Relaxed structures: amorphous Si91Ti9 oxynitride with 10% N

A learned potential made each cell by melting and quenching, and set its density. DFT then relaxed only the atoms.

A cell of the glass (N6O47Si25Ti3), relaxed in r2SCAN:
81
Lattice="10.548 0 0 0 10.548 0 0 0 10.548" pbc="T T T"
N 3.855 3.975 0.039
Si 7.389 5.007 0.075
O 9.042 9.144 0.122
O 9.384 1.242 0.4
Si 4.239 8.806 0.439
Si 10.157 10.366 0.386
O 5.039 10.262 0.522
O 8.103 3.66 0.752
Si 3.013 5.113 0.875
O 6.258 5.585 1.052
O 2.787 9.004 1.094
N 6.912 1.084 1.292
Si 8.335 2.112 1.308
O 1.486 4.985 1.578
O 5.261 8.063 1.571
O 0.376 9.983 1.765
Si 5.459 6.46 2.127
Si 1.58 8.977 2.194
O 0.967 7.497 2.276
N 3.932 5.721 2.388
Ti 6.062 10.154 2.433
O 9.076 2.233 2.745
Si 0.789 5.95 2.731
O 9.741 5.785 3.124
O 6.543 6.655 3.316
O 4.625 10.232 3.471
O 2.154 9.46 3.621
O 3.185 3.419 3.731
O 7.259 9.904 3.748
O 0.995 1.998 3.831
Si 3.253 5.053 3.863
Si 9.97 1.843 4.042
O 1.737 5.65 4.033
Ti 8.089 5.975 4.019
Si 3.346 10.051 4.542
O 9.498 0.369 4.575
O 7.56 4.341 4.557
Si 2.327 2.412 4.665
Si 7.935 0.189 4.999
O 3.08 1.029 5.017
O 7.231 1.671 4.974
O 9.555 2.862 5.242
O 4.026 5.309 5.281
Si 7.962 3.048 5.458
O 8.138 7.047 5.476
O 3.532 9.114 5.839
O 2.026 3.192 6.054
O 7.802 10.146 6.495
O 6.141 5.328 6.728
O 10.272 7.508 6.726
Si 4.56 5.075 6.796
O 7.634 3.234 7.024
Si 8.72 7.078 6.986
O 5.651 9.073 7.368
Si 2.447 3.316 7.623
O 8.563 5.589 7.637
O 0.743 9.823 7.573
N 4.171 3.64 7.731
Si 7.232 4.645 7.715
Ti 3.919 8.764 7.684
O 3.991 6.292 7.762
Si 0.575 8.23 7.885
Si 7.122 9.512 7.852
O 2.063 7.573 8.01
O 1.823 4.762 8.19
N 8.09 8.141 8.238
O 1.8 1.942 8.274
O 3.132 10.261 8.395
Si 1.635 0.329 8.52
Si 2.609 6.123 8.67
N 6.522 4.456 9.244
O 6.959 10.487 9.161
O 10.483 7.666 9.279
Si 4.918 3.559 9.409
O 4.351 8.245 9.522
O 5.418 1.988 9.589
Si 8.919 7.784 9.74
O 0.837 0.069 9.903
Si 6.12 0.758 10.318
O 2.67 6.299 10.27
O 8.385 6.356 10.389

A cell of the glass (N4O48Si25Ti2), relaxed in r2SCAN:
79
Lattice="10.4813 0 0 0 10.4813 0 0 0 10.4813" pbc="T T T"
Si 1.434 8.249 0.024
O 9.739 1.868 0.158
Si 9.752 0.248 0.383
O 5.588 7.573 0.355
O 10.379 4.274 0.637
N 0.677 9.687 0.566
Si 9.145 3.246 0.782
Si 5.653 0.18 0.871
O 6.306 1.691 0.872
O 4.04 0.47 0.973
O 2.664 7.949 1.093
O 7.929 7.632 1.604
Si 6.338 8.014 1.76
O 9.647 0.259 2.065
N 6.055 9.668 2.244
Si 0.737 10.251 2.228
Si 3.425 1.207 2.296
O 3.695 2.786 2.284
O 8.538 3.168 2.294
O 3.543 5.257 2.271
O 1.833 0.963 2.37
Ti 3.585 7.025 2.408
O 5.962 4.153 2.629
O 5.382 7.171 2.789
Si 8.838 7.07 2.858
Si 4.372 4.059 2.994
O 0.008 7.002 2.969
Si 7.529 4.157 3.104
O 8.236 5.602 3.076
O 1.034 9.302 3.475
O 4.265 0.671 3.574
Si 5.497 10.136 3.853
O 8.378 8.131 3.987
N 2.727 7.312 4.147
Si 1.005 7.79 4.077
O 7.448 3.717 4.627
O 4.097 4.105 4.617
O 6.612 0.376 4.797
O 4.865 8.964 4.76
Si 4.004 7.732 5.357
O 0.063 7.87 5.437
Si 8.966 8.373 5.475
O 8.908 9.985 5.745
Si 3.31 3.765 5.99
O 1.76 4.322 5.998
O 5.251 6.763 5.952
Si 7.63 0.498 6.056
Si 7.985 3.703 6.125
O 3.213 2.144 6.175
O 9.583 3.968 6.233
O 7.868 2.073 6.43
O 7.97 7.453 6.383
O 3.034 8.172 6.572
O 7.157 4.973 6.863
Si 6.653 6.582 6.851
Si 0.531 3.816 6.964
O 0.901 2.264 7.382
O 4.012 4.307 7.385
O 7.109 10.26 7.434
Si 2.411 1.621 7.499
O 2.483 0.031 7.607
Si 2.88 8.983 7.95
O 0.434 4.738 8.299
O 6.341 7.256 8.334
O 3.142 2.276 8.801
O 4.238 8.746 8.757
O 7.061 1.801 8.948
Si 3.809 3.761 8.935
O 1.754 8.397 8.92
Si 7.341 0.211 8.973
Si 5.638 8.302 9.382
O 5.24 3.62 9.7
O 8.777 10.248 9.657
O 2.789 4.71 9.779
N 6.211 9.863 9.922
Ti 0.993 5.143 9.961
Si 6.546 2.769 10.132
O 7.806 3.739 10.443
O 0.611 6.837 10.466

A cell of the glass (N6O47Si25Ti3), relaxed in r2SCAN:
81
Lattice="10.548 0 0 0 10.548 0 0 0 10.548" pbc="T T T"
O 6.663 8.134 0.009
Si 0.769 3.957 0.162
O 4.601 1.916 0.349
O 7.306 2.439 0.416
O 2.265 3.444 0.635
Si 0.219 7.073 0.621
Si 8.858 1.914 0.69
O 10.074 2.991 0.652
O 0.418 5.44 0.714
O 1.579 7.78 1.091
Si 3.664 2.885 1.317
Si 5.869 8.079 1.424
Si 6.086 4.998 1.482
N 4.422 8.879 1.529
O 4.754 4.062 1.641
O 9.545 7.626 1.599
O 5.579 6.497 1.679
O 8.891 1.157 2.133
Ti 2.934 8.428 2.32
O 7.103 8.545 2.405
O 3.16 2.051 2.62
O 7.176 4.704 2.704
Si 8.588 8.101 2.84
O 2.312 10.067 3.046
Si 8.454 0.522 3.556
O 6.843 0.508 3.681
Si 2.968 0.828 3.676
O 3.467 7.193 3.7
O 8.429 6.812 3.839
N 9.146 9.473 3.825
Si 7.364 5.597 4.089
O 4.393 0.53 4.347
O 3.489 4.574 4.433
O 5.87 6.136 4.389
Si 4.243 6.085 4.551
O 8.773 1.579 4.791
Si 5.861 0.583 4.943
O 2.09 1.237 5.043
O 1.233 8.553 5.288
O 7.987 4.845 5.417
Ti 10.136 9.202 5.477
O 6.054 1.889 5.939
O 6.009 9.848 5.95
Si 3.274 4.44 6.072
O 10.435 0.506 6.185
Si 9.214 1.68 6.338
N 4.107 5.918 6.29
Si 1.522 0.835 6.493
O 1.721 4.423 6.587
Si 2.134 8.5 6.71
O 3.939 3.144 6.753
N 9.749 3.232 6.826
N 3.781 8.428 6.763
Si 8.672 4.623 6.887
O 9.664 8.26 6.926
Si 4.851 9.669 7.097
Si 5.053 2.105 7.225
O 1.839 10.02 7.265
O 9.719 5.768 7.416
O 4.362 0.634 7.472
O 8.277 0.996 7.475
Si 0.783 3.495 7.54
O 1.468 2.016 7.559
O 1.416 7.344 7.612
Ti 4.829 6.883 7.709
O 7.532 4.335 8.022
Si 10.372 7.158 7.965
N 6.812 6.794 8.203
O 5.519 8.896 8.371
O 5.682 2.624 8.636
O 8.164 9.239 8.736
O 4.874 5.363 8.779
Si 8.084 0.283 8.935
Si 6.531 5.277 8.947
Si 6.903 8.261 9.005
O 0.757 3.999 9.074
O 6.587 0.484 9.549
O 10.266 7.319 9.58
O 9.148 0.867 10.006
Si 6.003 1.905 10.083
O 6.771 4.948 10.529

A cell of the glass (N6O47Si26Ti2), relaxed in r2SCAN:
81
Lattice="10.5721 0 0 0 10.5721 0 0 0 10.5721" pbc="T T T"
O 5.304 0.595 0.06
O 9.093 4.837 0.064
O 1.938 3.94 0.671
N 8.348 7.253 1.148
Si 6.027 4.713 1.235
N 5.546 3.086 1.32
Si 7.141 8.533 1.283
Si 1.048 9.783 1.461
Si 9.139 4.235 1.552
O 10.048 10 1.737
O 8.789 2.719 1.896
O 7.56 9.937 1.952
O 1.882 0.415 2.129
Si 1.493 4.223 2.211
O 10.512 4.75 2.211
O 7.568 4.94 2.155
O 5.075 5.518 2.253
O 6.438 7.685 2.545
O 1.406 8.527 2.467
Si 7.679 6.614 2.665
O 4.345 1.138 2.933
Si 5.291 2.43 2.91
O 2.515 5.298 2.872
Si 8.899 10.028 2.863
O 1.596 2.892 3.097
Ti 2.592 1.411 3.446
Si 4.034 5.081 3.423
O 6.738 2.163 3.528
Si 8.359 2.285 3.461
O 8.953 0.815 3.688
O 4.323 3.501 3.704
O 8.856 8.799 3.929
Si 1.277 8.345 4.088
N 8.281 6.278 4.219
O 0.229 7.153 4.431
N 8.923 3.392 4.57
O 4.274 5.946 4.739
O 2.694 7.921 4.668
Si 9.281 7.52 4.849
O 0.724 9.598 4.987
Si 8.046 4.76 5.079
O 2.335 0.942 5.191
O 6.402 4.511 5.216
Si 3.369 6.877 5.679
Si 1.059 0.291 6.007
O 10.415 1.324 6.06
Ti 9.605 2.973 6.486
O 2.387 5.921 6.536
O 9.151 7.642 6.458
O 0.57 3.945 6.581
O 4.241 7.809 6.664
Si 6.62 4.142 6.816
N 8.296 4.579 6.776
O 6.416 2.525 7.036
Si 1.325 5.076 7.424
O 1.41 10.382 7.563
O 5.616 4.953 7.823
O 8.795 2.195 8.037
O 0.241 6.121 8
Si 9.7 7.276 7.951
Si 4.039 8.236 8.202
Si 7.253 1.869 8.29
O 7.008 0.283 8.613
O 2.087 4.306 8.635
O 2.478 8.267 8.613
O 10.388 8.595 8.587
O 4.733 9.641 8.554
Si 1.246 9.313 8.806
O 8.469 6.87 8.942
O 4.838 7.154 9.062
Si 5.304 5.65 9.244
O 6.51 2.635 9.542
Si 5.905 10.119 9.552
O 3.745 2.514 9.862
Si 2.906 3.91 9.949
O 4.108 4.984 10.126
N 6.549 5.535 10.406
Si 8.17 6.178 10.358
O 6.467 8.866 10.433
O 1.302 9.728 10.412
Si 5.243 2.197 10.457

A cell of the glass (N4O48Si25Ti2), relaxed in r2SCAN:
79
Lattice="10.4813 0 0 0 10.4813 0 0 0 10.4813" pbc="T T T"
Si 0.952 6.439 0.325
O 10.043 7.27 0.292
Si 10.165 3.751 0.523
O 2.899 8.733 0.549
O 7.493 6.787 0.654
O 3.437 2.606 0.79
Si 7.565 5.153 0.752
O 9.057 4.73 1.194
O 6.865 10.444 1.598
O 10.397 2.652 1.729
O 1.745 6.714 1.722
O 4.48 6.771 1.721
Si 3.096 7.646 1.762
O 6.487 4.877 1.888
Si 4.078 2.835 2.268
O 5.507 2.067 2.379
Si 5.256 5.637 2.601
O 4.211 4.402 2.696
Si 6.671 1.032 2.841
O 8.101 1.814 2.975
Si 9.74 1.883 3.024
O 10.294 0.336 3.117
O 3.147 8.394 3.174
O 3.088 2.286 3.429
O 5.868 6.285 3.986
O 6.247 0.368 4.311
O 10.173 2.656 4.413
O 9.75 7.979 4.433
O 8.466 5.699 4.511
Ti 10.464 9.681 4.561
O 0.785 5.718 4.824
Si 3.026 8.496 4.773
Si 3.18 2.669 5.021
Si 9.832 6.458 5.028
O 1.624 9.238 5.07
Si 6.98 5.989 5.161
O 4.159 9.558 5.229
O 3.008 4.284 5.289
Si 5.101 0.366 5.544
O 3 7.004 5.479
O 1.918 1.877 5.663
N 4.652 2.046 5.67
Si 2.151 5.601 5.735
O 10.124 0.472 5.808
Si 0.303 1.963 5.762
O 6.383 4.701 5.954
O 7.241 7.214 6.263
O 9.703 6.521 6.649
Ti 5.995 3.115 6.741
O 5.436 0.061 7.156
O 0.063 2.734 7.18
O 1.787 5.369 7.307
Si 8.528 7.422 7.283
O 7.608 2.649 7.547
O 9.175 8.91 7.491
O 5.502 3.197 8.474
O 3.454 9.197 8.518
O 9.79 0.711 8.582
Si 4.633 10.349 8.59
Si 0.039 2.119 8.682
O 8.254 6.924 8.787
Si 1.986 5.19 8.921
Si 9.757 9.638 8.852
O 3.078 3.977 9.046
O 3.9 1.248 9.054
Si 7.025 2.877 9.085
O 0.827 9.192 9.214
O 1.482 2.002 9.419
N 2.054 6.822 9.497
Si 2.322 8.521 9.488
Si 3.032 2.466 9.695
O 9.586 2.98 9.688
O 5.76 9.897 9.682
O 7.248 4.248 9.929
O 7.226 1.523 9.972
N 8.478 9.351 10.069
Si 8.539 7.622 10.243
N 0.858 4.809 10.301
Si 7.105 10.431 10.449

A cell of the glass (N6O47Si25Ti3), relaxed in r2SCAN:
81
Lattice="10.548 0 0 0 10.548 0 0 0 10.548" pbc="T T T"
O 9.496 9.587 0.039
Ti 1.704 2.415 0.122
O 4.541 5.619 0.064
N 2.239 4.361 0.521
O 8.763 1.797 0.649
O 2.434 9.151 0.746
Si 9.442 3.266 0.933
O 3.009 1.431 0.965
O 0.404 3.06 1.502
Si 4.883 5.755 1.636
O 6.046 4.623 1.744
O 5.425 7.287 1.736
Ti 3.114 10.398 1.834
O 7.408 9.109 1.869
O 8.662 4.108 2.042
O 4.824 9.832 2.226
Ti 1.811 4.521 2.373
Si 5.912 8.664 2.419
O 10.173 9.604 2.565
Si 7.282 4.479 2.74
N 3.655 5.401 2.813
Si 8.611 9.368 2.937
O 0.724 5.771 3.203
O 2.019 10.424 3.285
O 7.427 5.921 3.436
O 8.161 0.096 3.842
N 6.982 3.226 3.85
O 2.005 3.257 3.779
Si 0.703 9.643 3.806
O 8.739 8.066 3.924
O 6.19 8.286 3.989
Si 7.405 7.253 4.336
O 1.168 8.171 4.27
Si 3.792 5.493 4.505
Si 0.95 6.608 4.593
Si 5.649 2.782 4.774
O 5.053 1.291 4.945
O 10.485 10.382 5.054
Si 8.965 0.39 5.219
O 2.402 6.043 5.154
O 5.02 6.296 5.164
Si 2.508 3.023 5.267
Si 7.976 3.204 5.341
N 4.189 3.829 5.262
O 9.011 1.985 5.435
O 8.876 4.491 5.565
O 2.662 1.48 5.749
O 10.326 6.509 5.746
N 7.46 6.775 5.983
Si 4.131 1.123 6.324
N 6.565 3.048 6.259
Si 8.927 5.911 6.346
O 1.706 3.782 6.438
O 8.111 10.283 6.424
Si 5.851 6.507 6.553
Si 5.193 3.705 6.946
O 4.335 10.219 6.907
O 5.203 7.738 7.333
O 4.429 2.343 7.45
O 5.571 5.174 7.476
O 8.807 5.656 7.938
Si 1.812 4.042 8.028
Si 4.963 9.182 7.988
Si 8 9.973 8.002
O 8.952 8.672 8.266
O 6.433 9.73 8.431
O 3.168 4.841 8.477
O 0.646 5.063 8.452
O 8.608 0.676 8.844
O 1.848 2.675 8.852
O 1.001 8.817 9.089
O 3.794 9.028 9.098
Si 9.823 5.459 9.189
Si 10.002 8.47 9.502
Si 2.427 8.484 9.817
Si 3.066 5.416 10.022
O 2.415 6.891 9.95
O 9.905 6.9 9.958
O 9.413 4.221 10.144
Si 9.467 0.654 10.241
O 0.449 1.113 10.23
